Relaxed structures from a DFT study of interstitial F in amorphous In-Ga oxide (In:Ga = 1:2)

They can include metastable forms and reference structures, such as a clean host or a free molecule. Learned potentials proposed many of the starting structures, and made any amorphous part.

A periodic cell (FGa48In24O108, charge -1), relaxed in r2SCAN:
181
Lattice="12.9683 0 0 0 12.9683 0 0 0 12.9683" pbc="T T T"
O 11.022 10.166 0.127
O 6.876 4.808 0.22
In 8.638 5.988 0.257
In 10.384 3.086 0.515
O 10.337 7.177 0.493
O 3.597 11.204 0.509
Ga 4.436 2.454 0.73
In 3.696 5.793 0.691
Ga 4.9 12.453 0.716
O 12.154 4.923 0.796
Ga 1.248 11.667 0.814
O 9.355 12.059 0.847
O 5.344 8.881 0.94
Ga 8.055 0.381 0.96
Ga 0.85 4.158 1.115
O 1.087 9.855 1.059
Ga 12.591 1.135 1.195
O 12.422 12.253 1.19
Ga 7.254 9.201 1.306
O 1.717 0.328 1.441
O 6.073 2.19 1.626
Ga 7.137 3.706 1.606
Ga 11.691 6.558 1.565
O 9.003 4.187 1.713
O 7.683 7.297 1.708
Ga 10.985 11.164 1.73
O 10.872 1.611 1.848
O 2.977 7.495 1.811
O 0.481 2.628 2.076
O 3.3 2.479 2.177
O 2.015 5.079 2.178
O 6.559 10.98 2.162
O 4.822 5.184 2.32
Ga 4.33 8.534 2.468
O 4.593 12.93 2.512
O 0.035 7.297 2.586
O 8.713 9.444 2.569
O 7.975 0.51 2.848
Ga 2.873 0.779 2.753
Ga 0.435 9.282 2.787
O 11.634 9.725 2.915
O 10.41 6.314 3.018
Ga 1.774 6.778 3.13
Ga 8.887 7.69 3.15
O 6.992 4.215 3.388
In 8.273 11.333 3.421
O 10.356 11.866 3.394
O 3.928 10.075 3.488
O 1.167 10.97 3.53
Ga 5.267 11.31 3.45
In 3.487 4.078 3.575
Ga 6.072 5.897 3.582
In 10.207 1.016 3.691
In 6.09 1.323 3.66
O 5.323 7.636 3.735
In 9.032 4.616 3.795
Ga 0.257 2.609 3.927
O 1.657 8.469 4.014
O 12.412 0.999 4.175
O 7.92 6.483 4.315
O 2.445 0.442 4.512
O 9.884 2.924 4.494
F 6.527 9.963 4.487
O 12.376 4.097 4.554
O 2.413 5.682 4.628
O 4.391 2.394 4.676
Ga 11.226 6.638 4.677
Ga 2.356 10.051 4.711
O 5.809 12.45 4.796
O 9.983 8.049 4.917
In 10.892 10.093 4.875
In 0.576 12.425 4.911
O 1.812 3.077 4.963
O 5.019 5.189 5.004
O 7.073 2.206 5.268
O 12.887 6.524 5.315
O 8.917 10.697 5.331
Ga 0.855 4.843 5.539
O 9.579 0.478 5.65
In 5.357 8.607 5.598
O 10.134 5.512 5.748
Ga 2.97 1.689 5.843
In 5.62 3.477 6.021
O 3.435 9.273 6.018
Ga 8.75 6.877 6.104
O 12.447 9.189 6.066
In 10.932 3.535 6.223
Ga 3.615 5.942 6.2
O 1.536 11.088 6.223
O 11.875 11.746 6.277
Ga 8.272 1.511 6.427
O 7.442 8.23 6.439
Ga 0.493 7.71 6.627
Ga 7.81 10.032 6.583
Ga 10.91 0.236 6.873
In 5.434 12.262 6.88
O 11.892 1.796 6.979
O 1.928 6.447 6.993
O 4.821 7.124 6.966
O 4.384 1.099 7.132
O 3.766 4.266 7.084
O 6.013 10.261 7.059
O 0.156 4.121 7.187
O 7.698 5.751 7.189
O 1.711 1.155 7.27
O 9.155 2.859 7.307
Ga 0.037 10.527 7.361
O 7.346 0.276 7.482
Ga 2.978 9.728 7.726
Ga 0.417 2.339 8.038
O 6.142 3.23 8
O 9.657 7.716 7.993
O 1.262 9.009 8.038
O 3.616 11.457 7.953
O 12.525 6.885 8.128
O 8.756 10.523 8.113
In 6.554 7.229 8.158
In 8.01 4.16 8.447
Ga 2.334 12.719 8.409
O 10.023 0.002 8.483
Ga 4.613 4.486 8.712
In 1.202 5.353 8.655
O 11.803 9.723 8.745
Ga 10.803 6.536 8.786
Ga 10.006 9.366 8.795
Ga 8.245 12.216 8.755
O 0.773 11.726 8.871
O 10.048 4.895 8.962
In 5.134 1.506 9.103
O 4.018 8.97 9.112
O 6.186 11.827 9.215
O 5.847 5.717 9.344
O 1.362 3.346 9.426
Ga 5.474 10.117 9.421
Ga 0.043 8.336 9.489
O 12.539 1.456 9.609
O 3.145 5.422 9.584
O 6.783 8.763 9.591
O 3.27 0.469 9.873
Ga 10.891 0.682 9.962
O 4.535 3.215 10.05
O 1.209 7.009 10.252
O 11.502 7.168 10.434
In 3.374 7.358 10.38
O 9.804 2.123 10.479
O 7.662 3.827 10.486
Ga 10.338 3.957 10.511
O 6.57 1.124 10.58
O 12.195 4.168 10.649
O 9.582 9.256 10.625
Ga 0.082 11.441 10.599
O 8.373 12.15 10.64
O 11.344 12.122 10.901
Ga 0.134 2.535 11.017
O 0.188 9.586 11.02
In 2.846 3.762 11.064
Ga 7.831 8.555 11.116
Ga 6.527 12.24 11.102
Ga 7.985 2.163 11.181
In 6.204 5.273 11.337
O 5.353 10.629 11.278
O 7.818 6.78 11.422
Ga 2.619 0.5 11.615
In 12.856 5.837 11.691
O 1.758 2.107 11.816
O 4.553 6.519 11.889
O 2.928 8.801 11.905
O 1.36 12.086 11.865
In 11.095 8.456 12.047
In 9.584 11.134 11.966
O 9.867 4.562 12.132
O 1.606 4.842 12.462
Ga 1.198 8.873 12.483
O 12.129 2.083 12.573
O 7.865 9.662 12.574
Ga 4.341 9.786 12.6
O 4.105 0.89 12.706
O 4.215 3.928 12.699
O 12.94 7.551 12.845
O 8.453 1.918 12.955
O 6.586 12.609 12.96

A periodic cell (FGa48In24O108, charge -1), relaxed in HSE06:
181
Lattice="12.9683 0 0 0 12.9683 0 0 0 12.9683" pbc="T T T"
O 11.022 10.168 0.117
O 6.857 4.832 0.219
In 8.645 5.982 0.272
In 10.308 3.042 0.499
O 10.349 7.165 0.483
O 3.611 11.2 0.497
In 3.733 5.782 0.712
Ga 4.882 12.467 0.7
Ga 4.412 2.453 0.754
O 12.17 4.954 0.787
Ga 1.222 11.683 0.804
O 9.357 12.06 0.821
Ga 8.039 0.357 0.952
O 5.362 8.883 0.959
O 1.082 9.872 1.044
Ga 0.846 4.177 1.116
Ga 12.557 1.157 1.178
O 12.409 12.276 1.183
Ga 7.28 9.198 1.302
O 1.721 0.315 1.456
Ga 7.074 3.757 1.631
Ga 11.697 6.562 1.567
O 6.052 2.216 1.651
O 8.964 4.183 1.707
O 7.712 7.303 1.704
Ga 10.983 11.17 1.721
O 3.017 7.469 1.834
O 10.853 1.626 1.853
O 0.465 2.634 2.057
O 3.293 2.463 2.208
O 2.02 5.074 2.186
O 6.588 10.973 2.168
O 4.832 5.155 2.346
Ga 4.357 8.521 2.485
O 4.6 12.922 2.503
O 0.053 7.309 2.565
O 8.73 9.434 2.574
O 7.959 0.491 2.837
Ga 2.876 0.758 2.762
Ga 0.45 9.284 2.776
O 11.656 9.756 2.925
O 10.42 6.311 3.021
Ga 1.782 6.774 3.13
Ga 8.892 7.684 3.159
O 6.996 4.23 3.416
Ga 5.281 11.306 3.436
In 8.286 11.316 3.419
O 10.343 11.873 3.373
O 3.952 10.063 3.494
O 1.19 10.959 3.519
In 3.474 4.065 3.589
Ga 6.058 5.881 3.635
In 10.198 1.007 3.684
In 6.088 1.306 3.665
In 9.033 4.62 3.775
O 5.329 7.62 3.763
Ga 0.249 2.591 3.906
O 1.667 8.467 4.005
O 12.405 0.986 4.172
O 7.933 6.48 4.322
O 2.428 0.43 4.515
O 9.858 2.919 4.464
F 6.546 9.95 4.473
O 12.359 4.064 4.558
O 2.398 5.665 4.643
O 4.372 2.378 4.694
Ga 11.222 6.617 4.689
Ga 2.365 10.044 4.711
O 5.784 12.444 4.794
O 1.799 3.061 4.935
O 9.994 8.034 4.921
In 10.899 10.072 4.874
In 0.565 12.4 4.875
O 4.999 5.155 5.027
O 7.04 2.185 5.283
O 12.885 6.507 5.318
O 8.937 10.684 5.321
Ga 0.841 4.813 5.516
O 9.591 0.498 5.649
In 5.365 8.628 5.604
O 10.129 5.489 5.741
Ga 2.952 1.67 5.84
In 5.581 3.44 6.047
O 3.448 9.288 6.023
Ga 8.755 6.869 6.108
O 12.45 9.183 6.063
In 10.9 3.503 6.185
Ga 3.613 5.947 6.213
O 1.525 11.089 6.198
O 11.879 11.749 6.265
Ga 8.259 1.497 6.425
O 7.457 8.228 6.446
Ga 0.492 7.704 6.628
Ga 7.829 10.026 6.576
Ga 10.924 0.243 6.866
O 4.845 7.128 6.941
In 5.437 12.254 6.884
O 11.889 1.819 6.981
O 1.959 6.51 7.011
O 6.034 10.268 7.025
O 4.393 1.088 7.147
O 3.759 4.287 7.115
O 0.215 4.133 7.179
O 7.72 5.763 7.221
O 1.727 1.185 7.293
O 9.135 2.86 7.288
Ga 0.047 10.529 7.349
O 7.354 0.246 7.473
Ga 2.988 9.725 7.733
O 3.605 11.46 7.94
Ga 0.422 2.369 8.042
O 6.131 3.244 8.011
O 9.69 7.714 7.991
O 1.264 9.033 8.037
O 12.54 6.882 8.134
In 6.552 7.226 8.147
O 8.775 10.514 8.104
In 8.015 4.154 8.442
Ga 2.336 12.725 8.409
O 10.028 0.011 8.472
In 1.239 5.376 8.635
Ga 4.613 4.496 8.736
O 11.814 9.726 8.735
Ga 8.257 12.2 8.748
Ga 10.82 6.533 8.796
Ga 10.023 9.359 8.791
O 0.772 11.747 8.861
O 10.039 4.907 8.987
In 5.106 1.517 9.113
O 4.024 8.964 9.122
O 6.195 11.785 9.216
O 1.334 3.39 9.446
O 5.836 5.739 9.352
Ga 0.054 8.349 9.485
Ga 5.485 10.09 9.455
O 12.523 1.493 9.604
O 3.148 5.434 9.607
O 6.793 8.74 9.594
O 3.266 0.463 9.88
Ga 10.888 0.7 9.949
O 4.499 3.211 10.05
O 1.221 7.025 10.247
O 11.518 7.187 10.433
In 3.376 7.357 10.403
O 6.567 1.107 10.547
O 9.789 2.133 10.464
O 7.634 3.825 10.471
Ga 10.332 3.965 10.525
O 9.597 9.258 10.622
Ga 0.084 11.454 10.584
O 8.377 12.136 10.631
O 12.174 4.193 10.687
O 11.348 12.139 10.883
Ga 0.11 2.561 11.021
O 0.212 9.609 11.002
In 2.831 3.774 11.075
Ga 7.854 8.559 11.112
Ga 6.535 12.229 11.089
Ga 7.968 2.162 11.16
In 6.241 5.326 11.331
O 5.372 10.608 11.293
O 7.844 6.791 11.442
Ga 2.603 0.517 11.613
In 12.88 5.859 11.687
O 1.734 2.115 11.801
O 4.557 6.509 11.901
O 2.941 8.795 11.923
O 1.349 12.103 11.862
In 9.603 11.142 11.951
O 9.821 4.53 12.146
In 11.096 8.452 12.053
O 1.595 4.845 12.461
Ga 1.202 8.898 12.466
O 12.085 2.084 12.562
O 7.884 9.657 12.571
Ga 4.356 9.777 12.617
O 4.082 0.905 12.712
O 4.17 3.919 12.729
O 12.946 7.577 12.822
O 8.438 1.879 12.925
O 6.566 12.611 12.946
